Relaxed crystal structures

RuSnSi2As5 (P4mm), relaxed in r2SCAN+rVV10:
{"group": "P4mm", "cell": {"a": 3.834, "c": 12.56}, "sites": [["Ru", "1a", 0, 0, 0], ["Sn", "1b", 0.5, 0.5, 0.382], ["Si", "2c", 0.5, 0, 0.8945], ["As", "1a", 0, 0, 0.4507], ["As", "2c", 0.5, 0, 0.1479], ["As", "2c", 0.5, 0, 0.7041]]}

RuSnSi2As5 (P-1), relaxed in r2SCAN+rVV10:
{"group": "P-1", "cell": {"a": 5.328, "b": 11.886, "c": 6.504, "alpha": 84.1, "beta": 70.15, "gamma": 71.66}, "sites": [["Ru", "2i", 0.0169, 0.7612, -0.0149], ["As", "2i", 0.6705, 0.9513, 0.109], ["Si", "2i", 0.1577, 0.7757, 0.2847], ["Si", "2i", 0.3321, 0.8611, 0.7646], ["As", "2i", 0.3348, 0.5482, 0.8966], ["As", "2i", 0.8421, 0.7646, 0.6661], ["As", "2i", 0.6443, 0.6559, 0.2078], ["As", "2i", 0.2661, 0.9307, 0.4108], ["Sn", "2i", 0.257, 0.4175, 0.4311]]}

RuSnSi2As5 (P-1), relaxed in r2SCAN+rVV10:
{"group": "P-1", "cell": {"a": 6.275, "b": 6.342, "c": 33.767, "alpha": 87.84, "beta": 87.5, "gamma": 59.99}, "sites": [["Ru", "2i", 0.2558, 0.0035, -0.0008], ["Ru", "2i", 0.7489, 0.4697, 0.0888], ["Ru", "2i", 0.2241, 0.5244, 0.0922], ["As", "2i", 0.1544, 0.6844, 0.0252], ["As", "2i", 0.6627, 0.6615, 0.0229], ["As", "2i", 0.1592, 0.1748, 0.0654], ["As", "2i", 0.6336, 0.1754, 0.0674], ["As", "2i", 0.7953, 0.8084, 0.1128], ["As", "2i", 0.3317, 0.8223, 0.1126], ["Sn", "2i", 0.8987, 0.2187, 0.1615], ["Sn", "2i", 0.2538, 0.4992, 0.173], ["Sn", "2i", 0.5817, 0.8702, 0.1899], ["As", "2i", 0.168, 0.2154, 0.2221], ["As", "2i", 0.5855, 0.4852, 0.2212], ["As", "2i", 0.959, 0.8811, 0.2181], ["As", "2i", 0.8683, 0.1887, 0.3173], ["As", "2i", 0.2015, 0.5224, 0.3166], ["As", "2i", 0.5355, 0.8557, 0.3165], ["Si", "2i", 0.1976, 0.1858, 0.3491], ["Si", "2i", 0.529, 0.5203, 0.349], ["Si", "2i", 0.8634, 0.8516, 0.3491], ["Si", "2i", 0.1853, 0.1777, 0.4188], ["Si", "2i", 0.5168, 0.5123, 0.4187], ["Si", "2i", 0.8507, 0.8439, 0.4188], ["As", "2i", 0.8446, 0.1739, 0.4507], ["As", "2i", 0.178, 0.5069, 0.4511], ["As", "2i", 0.5112, 0.8403, 0.4512]]}

RuSnSi2As5 (P-1), relaxed in r2SCAN+rVV10:
{"group": "P-1", "cell": {"a": 6.77, "b": 6.399, "c": 10.314, "alpha": 86.59, "beta": 100.9, "gamma": 59.4}, "sites": [["Ru", "2i", 0.2219, -0.0236, -0.0026], ["As", "2i", 0.3656, 0.2606, 0.0289], ["As", "2i", 0.9064, 0.2953, 0.0815], ["Si", "2i", 0.3828, 0.7402, 0.2227], ["Si", "2i", 0.8304, 0.939, 0.2418], ["Sn", "2i", 0.1165, 0.2873, 0.3451], ["As", "2i", 0.1857, 0.8475, 0.403], ["As", "2i", 0.7359, 0.6897, 0.3671], ["As", "2i", 0.4601, 0.3188, 0.2601]]}

RuSi2As4 (Pbca), no spin, relaxed in r2SCAN+rVV10:
{"group": "Pbca", "cell": {"a": 6.219, "b": 6.148, "c": 13.783}, "sites": [["Ru", "4a", 0, 0, 0], ["As", "8c", 0.8716, 0.3708, 0.04], ["As", "8c", 0.0923, 0.8877, 0.165], ["Si", "8c", 0.4546, -0.0024, 0.1828]]}

RuSnSi2As5 (Pca21), relaxed in r2SCAN+rVV10:
{"group": "Pca2_1", "cell": {"a": 6.2, "b": 19.439, "c": 6.137}, "sites": [["Ru", "4a", -0.0017, 0.1779, 0], ["As", "4a", 0.8706, 0.2065, 0.3689], ["As", "4a", 0.1284, 0.1499, 0.6289], ["As", "4a", 0.0866, 0.2947, 0.8851], ["As", "4a", 0.9081, 0.0601, 0.1132], ["Si", "4a", 0.4489, 0.3085, -0.0038], ["Si", "4a", 0.5449, 0.048, 0.0035], ["Sn", "4a", 0.972, 0.4263, 0.9914], ["As", "4a", 0.5403, 0.4257, 0.9332]]}

RuSnSi2As5 (Pbca), relaxed in r2SCAN+rVV10:
{"group": "Pbca", "cell": {"a": 6.218, "b": 6.173, "c": 39.413}, "sites": [["Ru", "8c", -0.0041, 0.1195, 0.0326], ["As", "8c", 0.1411, 0.7564, 0.0212], ["As", "8c", 0.8781, 0.4953, 0.0465], ["As", "8c", 0.0823, -0.001, 0.0924], ["Si", "8c", 0.4455, 0.1082, 0.0966], ["As", "8c", 0.5799, -0.0054, 0.149], ["Si", "8c", 0.9433, 0.1063, 0.1471], ["Sn", "8c", 0.4679, 0.0975, 0.2161], ["As", "8c", 0.0363, 0.0339, 0.2035]]}

RuSnSi2As5 (Pbca), relaxed in r2SCAN+rVV10:
{"group": "Pbca", "cell": {"a": 6.16, "b": 6.1, "c": 39.716}, "sites": [["Ru", "8c", 0.9951, 0.1201, 0.0323], ["As", "8c", 0.1405, 0.7554, 0.0215], ["As", "8c", 0.8764, 0.4943, 0.0468], ["As", "8c", 0.0823, 0.0011, 0.0909], ["Si", "8c", 0.4496, 0.1095, 0.0979], ["As", "8c", 0.5322, 0.0531, 0.157], ["Sn", "8c", 0.9663, 0.1099, 0.1552], ["Si", "8c", 0.4414, 0.118, 0.2205], ["As", "8c", 0.0627, 0.0168, 0.2229]]}

RuSnSi2As5 (Pca21), relaxed in r2SCAN+rVV10:
{"group": "Pca2_1", "cell": {"a": 6.209, "b": 38.475, "c": 6.166}, "sites": [["Ru", "4a", 0, 0.0895, 0.0002], ["As", "4a", 0.1283, 0.0752, 0.6297], ["As", "4a", 0.8717, 0.1039, 0.3707], ["As", "4a", 0.9078, 0.0304, 0.1131], ["Si", "4a", 0.5455, 0.024, 0.0026], ["As", "4a", 0.0918, 0.1486, 0.8874], ["Si", "4a", 0.4543, 0.155, 0.9978], ["Si", "4a", 0.9546, 0.2032, 0.9978], ["As", "4a", 0.5917, 0.2095, 0.8877], ["As", "4a", 0.3722, 0.2546, 0.3711], ["Ru", "4a", 0.501, 0.2688, 0], ["As", "4a", 0.6301, 0.2829, 0.631], ["As", "4a", 0.4095, 0.3276, 0.1186], ["Si", "4a", 0.0487, 0.334, 0.0055], ["Sn", "4a", 0.5292, 0.393, 0.0032], ["As", "4a", 0.9536, 0.3924, 0.0713], ["As", "4a", 0.4659, 0.4628, 0.0615], ["Sn", "4a", 0.0293, 0.4653, 0.0017]]}

RuSnSi2As5 (P21/c), relaxed in r2SCAN+rVV10:
{"group": "P2_1/c", "cell": {"a": 38.942, "b": 6.199, "c": 6.144, "beta": 91.45}, "sites": [["Ru", "4e", 0.033, 0.997, 0.1252], ["As", "4e", 0.0214, 0.14, 0.7585], ["As", "4e", 0.0477, 0.8764, 0.5033], ["As", "4e", 0.0925, 0.0896, 0.0167], ["Si", "4e", 0.0992, 0.4535, 0.127], ["Si", "4e", 0.1467, 0.9552, 0.1343], ["As", "4e", 0.1532, 0.5909, 0.0261], ["As", "4e", 0.1972, 0.3703, 0.5135], ["Ru", "4e", 0.2118, 0.5011, 0.1463], ["As", "4e", 0.2247, 0.6278, 0.7782], ["As", "4e", 0.2717, 0.4158, 0.2726], ["Si", "4e", 0.2743, 0.0515, 0.1646], ["As", "4e", 0.3274, 0.9197, 0.2834], ["Si", "4e", 0.3281, 0.5537, 0.1721], ["Sn", "4e", 0.3955, 0.034, 0.1921], ["As", "4e", 0.3878, 0.4692, 0.2476], ["As", "4e", 0.466, 0.9769, 0.2473], ["Sn", "4e", 0.4638, 0.5376, 0.1956]]}

RuSnSi2As5 (P-1), relaxed in r2SCAN+rVV10:
{"group": "P-1", "cell": {"a": 5.932, "b": 6.202, "c": 10.917, "alpha": 92.55, "beta": 96.71, "gamma": 89.22}, "sites": [["Ru", "1a", 0, 0, 0], ["Ru", "1e", 0.5, 0.5, 0], ["As", "2i", 0.8925, 0.374, 0.0522], ["As", "2i", 0.6337, 0.8718, 0.0511], ["As", "2i", 0.1234, 0.9068, 0.2146], ["As", "2i", 0.4654, 0.4038, 0.2147], ["Si", "2i", 0.5037, 0.0171, 0.2368], ["Si", "2i", 0.0798, 0.5249, 0.2408], ["Sn", "2i", 0.8745, 0.0572, 0.3884], ["As", "2i", 0.8116, 0.4857, 0.3852]]}

RuSnSi2As5 (Cmce), relaxed in r2SCAN+rVV10:
{"group": "Cmce", "cell": {"a": 7.945, "b": 10.323, "c": 17.917}, "sites": [["Ru", "8f", 0, 0.2449, 0.0948], ["Sn", "8f", 0, 0.1523, 0.23], ["Si", "16g", 0.222, 0.121, 0.6324], ["As", "8e", 0.25, 0.4868, 0.25], ["As", "8f", 0, 0.1368, 0.4753], ["As", "8f", 0, 0.2233, 0.8624], ["As", "16g", 0.1982, 0.0648, 0.0571]]}
